Relaxed structures from a DFT study of these cases:
- the reaction Hf* + pyridine(g) → Hf(py)* (py = pyridine) at a top Hf atom (originally bonded to 6 F) on amorphous HfF4
- the reaction Hf(py)* + 4 F* → Hf vacancy + HfF4(py)(g) (py = pyridine) at a top Hf atom (originally bonded to 6 F) on amorphous HfF4
- the reaction Hf* + 4 F* → Hf vacancy + HfF4(g) at a top Hf atom (originally bonded to 6 F) on amorphous HfF4
- the reaction Hf* + 4 F* + pyridine(g) → Hf vacancy + HfF4(py)(g) (py = pyridine) at a top Hf atom (originally bonded to 6 F) on amorphous HfF4
- a top Hf atom (originally bonded to 6 F) carrying 1 py (py = pyridine) on amorphous HfF4

They can include metastable forms and reference structures, such as a clean host or a free molecule. Learned potentials proposed many of the starting structures, and made any amorphous part.

A slab (C5F84H5Hf21N), relaxed in r2SCAN+rVV10 with the first 41 atoms held:
116
Lattice="11.8 0 0 0 11.8 0 0 0 30" pbc="T T F"
F 5.717 9.584 6
F 1.492 7.548 6.907
F 9.397 2.659 7.144
F 1.214 11.111 7.293
F 5.964 4.958 7.647
F 2.848 3.16 7.697
F 9.274 11.02 7.718
F 5.382 11.571 7.737
F 3.58 6.214 7.822
F 3.494 8.928 7.803
Hf 5.394 9.531 7.841
F 5.854 7.575 8.051
F 11.416 1.073 8.326
F 5.754 2.096 8.572
F 0.294 3.442 8.555
F 7.288 9.639 8.612
F 8.407 6.707 8.658
Hf 2.073 7.484 8.687
Hf 10.201 2.698 8.822
F 10.072 4.825 8.817
F 11.653 7.276 8.796
F 3.118 0.094 8.944
F 1.584 5.478 9.087
Hf 5.205 5.897 9.073
Hf 1.021 11.507 9.11
F 1.482 9.423 9.271
Hf 2.189 3.504 9.42
Hf 8.826 10.73 9.517
Hf 5.036 0.693 9.615
F 9.318 0.978 9.594
F 9.474 8.8 9.646
Hf 9.971 6.732 9.745
F 4.931 10.3 9.732
F 11.016 10.793 9.744
F 8.427 3.249 9.844
F 3.878 7.447 9.807
F 1.375 1.622 9.867
F 7.02 11.754 9.894
F 3.743 4.77 10.005
F 3.712 2.307 10.123
F 6.196 4.356 10.172
F 6.265 6.863 10.526
F 10.857 2.753 10.871
F 1.646 7.368 10.864
F 10.898 5.311 10.992
F 1.714 11.215 11.126
F 6.033 1.943 11.171
F 1.318 3.745 11.303
F 8.665 6.659 11.321
F 11.057 7.733 11.28
F 4.141 0.242 11.486
Hf 7.357 3.424 11.55
F 7.375 8.944 11.484
F 9.022 11.062 11.593
F 8.412 1.669 12.03
F 11.304 0.342 12.135
F 9.16 4.093 12.245
F 6.883 5.212 12.376
Hf 11.371 3.981 12.475
Hf 6.966 7.329 12.46
F 2.27 9.226 12.512
F 4.922 7.185 12.645
F 0.744 5.684 12.701
Hf 0.787 7.743 12.66
Hf 2.858 11.15 12.79
F 11.497 9.505 12.854
F 4.613 10.1 12.875
Hf 9.682 0.501 13.116
F 2.399 1.355 13.089
F 4.21 4.494 13.301
F 10.573 2.356 13.436
F 6.801 2.989 13.509
F 2.519 6.953 13.606
F 1.181 3.397 13.749
F 10.954 7.166 13.749
F 4.644 1.546 13.827
F 8.478 7.14 13.814
F 6.658 8.872 13.887
F 9.439 10.469 14.032
F 6.56 11.585 13.953
F 1.247 11.052 14.06
F 10.669 4.804 14.185
Hf 3.12 2.925 14.333
Hf 4.194 6.292 14.514
F 6.179 6.316 14.455
F 8.393 1.265 14.633
F 0.958 8.558 14.696
F 10.923 0.274 14.809
F 3.571 11.034 14.786
F 4.269 8.405 14.906
Hf 5.424 10.122 14.882
Hf 11.371 10.055 14.908
Hf 6.409 1.7 15.061
F 2.836 4.777 15.194
Hf 9.784 6.4 15.321
F 4.951 3.165 15.469
F 8.526 4.969 15.497
F 10.143 8.563 15.565
F 2.554 2.008 15.858
F 5.52 0.156 16.055
F 4.396 6.328 16.401
F 11.241 6.141 16.507
F 6.236 9.49 16.472
F 7.097 2.293 16.701
H 6.926 6.012 16.652
F 0.08 10.327 16.706
N 8.612 7.077 17.18
C 7.349 6.671 17.394
H 10.218 8.17 17.895
C 9.195 7.88 18.091
C 6.622 7.069 18.502
H 5.601 6.73 18.604
C 8.534 8.308 19.224
C 7.221 7.902 19.431
H 9.046 8.951 19.926
H 6.676 8.233 20.307

A slab (C5F84H5Hf21N), relaxed in r2SCAN+rVV10 with the first 41 atoms held:
116
Lattice="11.8 0 0 0 11.8 0 0 0 30" pbc="T T F"
F 5.717 9.584 6
F 1.492 7.548 6.907
F 9.397 2.659 7.144
F 1.214 11.111 7.293
F 5.964 4.958 7.647
F 2.848 3.16 7.697
F 9.274 11.02 7.718
F 5.382 11.571 7.737
F 3.58 6.214 7.822
F 3.494 8.928 7.803
Hf 5.394 9.531 7.841
F 5.854 7.575 8.051
F 11.416 1.073 8.326
F 5.754 2.096 8.572
F 0.294 3.442 8.555
F 7.288 9.639 8.612
F 8.407 6.707 8.658
Hf 2.073 7.484 8.687
Hf 10.201 2.698 8.822
F 10.072 4.825 8.817
F 11.653 7.276 8.796
F 3.118 0.094 8.944
F 1.584 5.478 9.087
Hf 5.205 5.897 9.073
Hf 1.021 11.507 9.11
F 1.482 9.423 9.271
Hf 2.189 3.504 9.42
Hf 8.826 10.73 9.517
Hf 5.036 0.693 9.615
F 9.318 0.978 9.594
F 9.474 8.8 9.646
Hf 9.971 6.732 9.745
F 4.931 10.3 9.732
F 11.016 10.793 9.744
F 8.427 3.249 9.844
F 3.878 7.447 9.807
F 1.375 1.622 9.867
F 7.02 11.754 9.894
F 3.743 4.77 10.005
F 3.712 2.307 10.123
F 6.196 4.356 10.172
F 6.236 6.855 10.577
F 10.854 2.76 10.872
F 1.633 7.339 10.862
F 10.912 5.324 10.979
F 1.737 11.202 11.122
F 6.014 1.925 11.16
F 1.286 3.803 11.301
F 8.688 6.615 11.336
F 11.057 7.752 11.263
F 4.171 0.212 11.471
Hf 7.33 3.405 11.548
F 7.442 8.914 11.507
F 9.025 11.055 11.592
F 8.389 1.654 12.028
F 11.289 0.415 12.111
F 9.131 4.083 12.188
F 6.862 5.168 12.433
Hf 11.318 3.991 12.47
Hf 7.05 7.292 12.47
F 2.317 9.209 12.481
Hf 0.79 7.759 12.656
F 0.624 5.706 12.818
F 11.581 9.573 12.812
Hf 2.909 11.119 12.782
F 5.107 6.997 12.917
F 4.668 10.05 12.863
F 2.351 1.349 12.954
Hf 9.678 0.495 13.115
F 3.999 4.367 13.288
F 10.486 2.397 13.463
F 6.711 2.91 13.49
F 2.536 6.902 13.511
F 1.071 3.359 13.746
F 10.842 7.354 13.697
F 4.553 1.345 13.805
F 8.38 6.786 13.927
F 6.742 8.754 13.943
F 9.496 10.447 14.014
F 1.285 11.104 14.022
F 6.575 11.48 13.966
F 10.433 4.904 14.104
Hf 3.037 2.806 14.285
F 8.352 1.229 14.617
F 1.013 8.577 14.648
Hf 4.045 6.178 14.706
F 10.933 0.3 14.784
F 3.563 10.88 14.787
F 4.31 8.313 14.909
Hf 5.435 10 14.907
Hf 11.439 10.078 14.899
Hf 6.331 1.574 15.007
F 5.87 5.674 14.976
F 2.743 4.599 15.277
F 4.819 2.961 15.447
Hf 9.974 6.503 15.425
F 10.24 8.651 15.698
F 2.347 1.878 15.773
H 0.002 4.028 15.92
F 5.479 0.053 16.048
F 11.731 6.526 16.152
F 3.72 6.519 16.529
F 6.241 9.422 16.504
F 7.01 2.231 16.632
C 11.022 3.74 16.611
F 8.565 6.893 16.638
F 0.264 10.502 16.623
N 9.958 4.564 16.694
H 0.212 1.967 17.254
C 11.142 2.599 17.376
C 8.991 4.272 17.579
H 8.156 4.959 17.616
C 10.139 2.302 18.291
C 9.056 3.158 18.398
H 10.206 1.415 18.909
H 8.245 2.962 19.085

A slab (C5F84H5Hf21N), relaxed in r2SCAN+rVV10 with the first 41 atoms held:
116
Lattice="11.8 0 0 0 11.8 0 0 0 30" pbc="T T F"
F 5.717 9.584 6
F 1.492 7.548 6.907
F 9.397 2.659 7.144
F 1.214 11.111 7.293
F 5.964 4.958 7.647
F 2.848 3.16 7.697
F 9.274 11.02 7.718
F 5.382 11.571 7.737
F 3.58 6.214 7.822
F 3.494 8.928 7.803
Hf 5.394 9.531 7.841
F 5.854 7.575 8.051
F 11.416 1.073 8.326
F 5.754 2.096 8.572
F 0.294 3.442 8.555
F 7.288 9.639 8.612
F 8.407 6.707 8.658
Hf 2.073 7.484 8.687
Hf 10.201 2.698 8.822
F 10.072 4.825 8.817
F 11.653 7.276 8.796
F 3.118 0.094 8.944
F 1.584 5.478 9.087
Hf 5.205 5.897 9.073
Hf 1.021 11.507 9.11
F 1.482 9.423 9.271
Hf 2.189 3.504 9.42
Hf 8.826 10.73 9.517
Hf 5.036 0.693 9.615
F 9.318 0.978 9.594
F 9.474 8.8 9.646
Hf 9.971 6.732 9.745
F 4.931 10.3 9.732
F 11.016 10.793 9.744
F 8.427 3.249 9.844
F 3.878 7.447 9.807
F 1.375 1.622 9.867
F 7.02 11.754 9.894
F 3.743 4.77 10.005
F 3.712 2.307 10.123
F 6.196 4.356 10.172
F 6.262 6.839 10.561
F 10.857 2.764 10.871
F 1.641 7.345 10.862
F 10.914 5.32 10.976
F 1.734 11.213 11.125
F 6.013 1.919 11.167
F 1.296 3.795 11.306
F 8.674 6.612 11.328
F 11.06 7.75 11.273
F 4.167 0.225 11.474
Hf 7.336 3.394 11.534
F 7.423 8.877 11.597
F 9.026 11.048 11.592
F 8.396 1.645 12.023
F 11.292 0.416 12.103
F 9.134 4.078 12.196
F 6.854 5.147 12.399
Hf 11.323 3.999 12.468
Hf 7.005 7.245 12.532
F 2.325 9.223 12.482
F 4.969 7.131 12.702
Hf 0.799 7.777 12.651
F 0.638 5.714 12.792
F 11.586 9.585 12.812
Hf 2.901 11.14 12.784
F 4.658 10.082 12.88
F 2.379 1.382 12.975
Hf 9.685 0.494 13.111
F 4.147 4.419 13.271
F 10.501 2.398 13.46
F 6.748 2.919 13.494
F 2.52 6.913 13.548
F 1.091 3.38 13.748
F 10.906 7.365 13.732
F 4.58 1.402 13.813
F 8.488 6.847 13.887
F 6.691 8.744 13.997
F 9.501 10.45 14.015
F 1.277 11.133 14.016
F 6.572 11.483 13.993
F 10.455 4.914 14.107
Hf 3.071 2.87 14.274
F 6.124 6.132 14.541
Hf 4.156 6.23 14.545
F 8.361 1.229 14.62
F 1.038 8.617 14.655
F 10.931 0.307 14.786
F 3.553 10.927 14.796
F 4.24 8.337 14.891
Hf 5.408 10.018 14.924
Hf 11.442 10.085 14.904
Hf 6.349 1.593 15.014
F 2.772 4.701 15.167
F 4.87 3.053 15.42
Hf 9.988 6.513 15.43
F 10.245 8.663 15.713
F 2.419 1.965 15.785
H 11.798 4.021 15.906
F 5.477 0.091 16.061
F 11.733 6.545 16.191
F 4.227 6.304 16.424
F 7.026 2.263 16.636
C 11.024 3.741 16.607
F 8.553 6.889 16.619
F 6.122 9.429 16.559
F 0.265 10.525 16.626
N 9.966 4.572 16.699
H 0.211 1.963 17.245
C 11.147 2.601 17.374
C 9.008 4.288 17.596
H 8.18 4.981 17.642
C 10.151 2.311 18.3
C 9.075 3.175 18.417
H 10.219 1.425 18.919
H 8.271 2.986 19.114

A slab (C5F84H5Hf21N), relaxed in r2SCAN+rVV10 with the first 41 atoms held:
116
Lattice="11.8 0 0 0 11.8 0 0 0 30" pbc="T T F"
F 5.717 9.584 6
F 1.492 7.548 6.907
F 9.397 2.659 7.144
F 1.214 11.111 7.293
F 5.964 4.958 7.647
F 2.848 3.16 7.697
F 9.274 11.02 7.718
F 5.382 11.571 7.737
F 3.58 6.214 7.822
F 3.494 8.928 7.803
Hf 5.394 9.531 7.841
F 5.854 7.575 8.051
F 11.416 1.073 8.326
F 5.754 2.096 8.572
F 0.294 3.442 8.555
F 7.288 9.639 8.612
F 8.407 6.707 8.658
Hf 2.073 7.484 8.687
Hf 10.201 2.698 8.822
F 10.072 4.825 8.817
F 11.653 7.276 8.796
F 3.118 0.094 8.944
F 1.584 5.478 9.087
Hf 5.205 5.897 9.073
Hf 1.021 11.507 9.11
F 1.482 9.423 9.271
Hf 2.189 3.504 9.42
Hf 8.826 10.73 9.517
Hf 5.036 0.693 9.615
F 9.318 0.978 9.594
F 9.474 8.8 9.646
Hf 9.971 6.732 9.745
F 4.931 10.3 9.732
F 11.016 10.793 9.744
F 8.427 3.249 9.844
F 3.878 7.447 9.807
F 1.375 1.622 9.867
F 7.02 11.754 9.894
F 3.743 4.77 10.005
F 3.712 2.307 10.123
F 6.196 4.356 10.172
F 6.263 6.867 10.523
F 10.862 2.74 10.868
F 1.633 7.379 10.865
F 10.899 5.299 10.979
F 1.716 11.215 11.122
F 6.035 1.945 11.169
F 1.33 3.733 11.309
F 8.653 6.653 11.311
F 11.036 7.704 11.329
F 4.146 0.247 11.479
F 7.37 8.949 11.467
Hf 7.358 3.425 11.551
F 9.019 11.059 11.596
F 8.411 1.666 12.036
F 11.298 0.329 12.148
F 9.162 4.087 12.234
F 6.886 5.219 12.38
Hf 6.959 7.339 12.449
Hf 11.374 3.977 12.465
F 2.282 9.224 12.506
F 4.922 7.189 12.634
F 0.749 5.68 12.679
Hf 0.797 7.739 12.68
Hf 2.868 11.15 12.78
F 11.501 9.49 12.878
F 4.627 10.113 12.865
Hf 9.677 0.495 13.125
F 2.416 1.372 13.061
F 4.228 4.494 13.299
F 10.581 2.351 13.436
F 6.796 2.991 13.506
F 2.525 6.932 13.619
F 4.656 1.54 13.82
F 1.184 3.401 13.759
F 8.524 7.189 13.777
F 11.043 7.152 13.877
F 6.667 8.886 13.874
F 9.455 10.467 14.044
F 1.246 11.097 14.02
F 6.588 11.593 13.968
F 10.667 4.805 14.151
Hf 3.139 2.927 14.303
Hf 4.22 6.305 14.524
F 6.202 6.358 14.456
F 8.409 1.288 14.643
F 1.035 8.61 14.697
F 10.916 0.288 14.834
F 3.566 11.029 14.777
F 4.268 8.414 14.875
Hf 5.428 10.129 14.881
Hf 11.406 10.076 14.92
Hf 6.42 1.706 15.067
F 2.847 4.773 15.186
F 8.492 4.89 15.33
Hf 9.656 6.396 15.324
F 4.948 3.158 15.469
F 10.257 8.587 15.638
F 2.547 2.023 15.838
F 5.508 0.171 16.047
H 10.912 3.751 16.343
F 4.33 6.372 16.409
F 6.189 9.489 16.478
N 11.416 5.743 16.599
F 7.109 2.293 16.707
F 0.251 10.377 16.672
C 11.612 4.428 16.817
F 8.852 6.945 16.94
H 0.243 7.675 17.005
C 0.453 6.628 17.172
C 0.851 3.959 17.596
H 0.973 2.895 17.735
C 1.531 6.228 17.938
C 1.739 4.872 18.149
H 2.2 6.971 18.348
H 2.586 4.532 18.731
